Relaxed structures: P63/mmc Zn(0001) on P-3m1 BaMg2Bi2(0001)

13 cells of Zn(0001) on 4 of BaMg2Bi2(0001), with [52-70] along [11-20]; the film is strained by +2.6% and +2.6% in the plane and −5.7% along its normal. The learned potential PET-MAD placed the film on the substrate, for up to three pairs of terminations. DFT then relaxed up to 6 Å on each side of the interface, with the rest of the substrate held and the rest of the film rigid, and the same atoms of each slab alone.

The interface (Ba12Bi24Mg24Zn65), relaxed in r2SCAN+rVV10:
125
Lattice="9.721 0 0 -4.8605 8.4186 0 0 0 48" pbc="T T F"
Mg 2.427 1.406 7.037
Mg 7.288 1.406 7.037
Mg -0.003 5.615 7.037
Mg 4.857 5.615 7.037
Bi -0.001 2.807 7.59
Bi 4.86 2.807 7.59
Bi -2.431 7.017 7.59
Bi 2.43 7.017 7.59
Ba 0.003 0.004 9.89
Ba 4.863 0.004 9.89
Ba -2.428 4.213 9.89
Ba 2.433 4.213 9.89
Bi 2.43 1.403 12.093
Bi 7.291 1.403 12.093
Bi 0 5.612 12.093
Bi 4.861 5.612 12.093
Mg 0 2.806 13.025
Mg 4.86 2.806 13.025
Mg -2.43 7.016 13.025
Mg 2.43 7.016 13.025
Mg 2.43 1.403 15.039
Mg 7.291 1.403 15.039
Mg 0 5.612 15.039
Mg 4.861 5.612 15.039
Bi 0 2.806 15.971
Bi 4.86 2.806 15.971
Bi -2.43 7.016 15.971
Bi 2.43 7.016 15.971
Ba 0 0 18.156
Ba 4.861 0 18.156
Ba -2.43 4.209 18.156
Ba 2.43 4.209 18.156
Bi 2.43 1.403 20.341
Bi 7.291 1.403 20.341
Bi 0 5.612 20.341
Bi 4.861 5.612 20.341
Mg 0 2.806 21.273
Mg 4.86 2.806 21.273
Mg -2.43 7.016 21.273
Mg 2.43 7.016 21.273
Mg 2.43 1.403 23.288
Mg 7.291 1.403 23.288
Mg 0 5.612 23.288
Mg 4.861 5.612 23.288
Bi 0 2.806 24.219
Bi 4.86 2.806 24.219
Bi -2.43 7.016 24.219
Bi 2.43 7.016 24.219
Ba 4.855 0.001 26.378
Ba -2.44 4.23 26.387
Ba 2.452 4.199 26.391
Ba 4.844 8.394 26.389
Bi 2.396 1.358 28.584
Bi 7.277 1.436 28.558
Bi 0.049 5.611 28.561
Bi 4.86 5.594 28.658
Mg -0.01 2.82 29.471
Mg 4.796 2.786 29.496
Mg -2.403 6.957 29.481
Mg 2.458 7.068 29.502
Zn 1.859 0.777 31.444
Zn 7.115 2.019 31.408
Zn 0.716 5.302 31.403
Zn 2.564 3.348 32.042
Zn 3.301 5.884 32.017
Zn -3.775 6.622 31.983
Zn 8.964 0.115 32.087
Zn 4.483 1.394 32.107
Zn 5.266 3.975 32.061
Zn -1.878 4.604 32.062
Zn -1.139 7.224 32.123
Zn 1.468 7.886 32.126
Zn -0.031 2.692 32.211
Zn 3.316 0.305 34.311
Zn 5.968 0.956 34.337
Zn 8.558 1.575 34.323
Zn 1.488 2.234 34.324
Zn 6.716 3.505 34.329
Zn -0.407 4.195 34.338
Zn 2.2 4.827 34.329
Zn 4.832 5.487 34.259
Zn -2.272 6.131 34.349
Zn 0.36 6.74 34.306
Zn -4.123 8.076 34.324
Zn 4.097 2.887 34.35
Zn 2.955 7.407 34.352
Zn 8.952 0.09 36.577
Zn 1.849 0.738 36.577
Zn 4.466 1.385 36.577
Zn 7.083 2.033 36.577
Zn -0.021 2.681 36.577
Zn 2.596 3.328 36.577
Zn 5.214 3.976 36.577
Zn -1.89 4.623 36.577
Zn 0.727 5.271 36.577
Zn 3.344 5.919 36.577
Zn -3.76 6.566 36.577
Zn -1.142 7.214 36.577
Zn 1.475 7.861 36.577
Zn 3.344 0.306 38.786
Zn 5.961 0.954 38.786
Zn 8.578 1.601 38.786
Zn 1.474 2.249 38.786
Zn 4.091 2.896 38.786
Zn 6.709 3.544 38.786
Zn -0.395 4.191 38.786
Zn 2.222 4.839 38.786
Zn 4.839 5.487 38.786
Zn -2.265 6.134 38.786
Zn 0.353 6.782 38.786
Zn 2.97 7.429 38.786
Zn -4.134 8.077 38.786
Zn 8.949 0.09 41.082
Zn 1.845 0.737 41.082
Zn 4.462 1.385 41.082
Zn 7.079 2.033 41.082
Zn -0.025 2.68 41.082
Zn 2.593 3.328 41.082
Zn 5.21 3.975 41.082
Zn -1.894 4.623 41.082
Zn 0.723 5.27 41.082
Zn 3.34 5.918 41.082
Zn -3.763 6.566 41.082
Zn -1.146 7.213 41.082
Zn 1.471 7.861 41.082

The strained slab of P63/mmc Zn(0001) alone (Zn65), relaxed in r2SCAN+rVV10:
65
Lattice="9.721 0 0 -4.8605 8.4186 0 0 0 22.4" pbc="T T F"
Zn 8.953 0.084 6.637
Zn 1.849 0.731 6.637
Zn 4.466 1.379 6.637
Zn 7.083 2.026 6.637
Zn -0.021 2.674 6.637
Zn 2.596 3.322 6.637
Zn 5.214 3.969 6.637
Zn -1.89 4.617 6.637
Zn 0.727 5.264 6.637
Zn 3.344 5.912 6.637
Zn -3.76 6.559 6.637
Zn -1.142 7.207 6.637
Zn 1.475 7.855 6.637
Zn 3.341 0.283 8.963
Zn 5.958 0.931 8.963
Zn 8.575 1.579 8.963
Zn 1.471 2.226 8.963
Zn 4.088 2.874 8.963
Zn 6.706 3.521 8.963
Zn -0.398 4.169 8.963
Zn 2.219 4.816 8.963
Zn 4.836 5.464 8.963
Zn -2.268 6.112 8.963
Zn 0.35 6.759 8.963
Zn 2.967 7.407 8.963
Zn -4.137 8.054 8.963
Zn 8.951 0.076 11.199
Zn 1.847 0.723 11.199
Zn 4.464 1.371 11.199
Zn 7.081 2.018 11.199
Zn -0.022 2.666 11.199
Zn 2.595 3.313 11.199
Zn 5.212 3.961 11.199
Zn -1.892 4.609 11.199
Zn 0.725 5.256 11.199
Zn 3.343 5.904 11.199
Zn -3.761 6.551 11.199
Zn -1.144 7.199 11.199
Zn 1.473 7.846 11.199
Zn 3.342 0.291 13.408
Zn 5.959 0.939 13.408
Zn 8.577 1.586 13.408
Zn 1.473 2.234 13.408
Zn 4.09 2.881 13.408
Zn 6.707 3.529 13.408
Zn -0.397 4.176 13.408
Zn 2.22 4.824 13.408
Zn 4.838 5.472 13.408
Zn -2.266 6.119 13.408
Zn 0.351 6.767 13.408
Zn 2.968 7.415 13.408
Zn -4.136 8.062 13.408
Zn 8.947 0.075 15.705
Zn 1.843 0.722 15.705
Zn 4.461 1.37 15.705
Zn 7.078 2.018 15.705
Zn -0.026 2.665 15.705
Zn 2.591 3.313 15.705
Zn 5.208 3.96 15.705
Zn -1.895 4.608 15.705
Zn 0.722 5.255 15.705
Zn 3.339 5.903 15.705
Zn -3.765 6.551 15.705
Zn -1.148 7.198 15.705
Zn 1.47 7.846 15.705
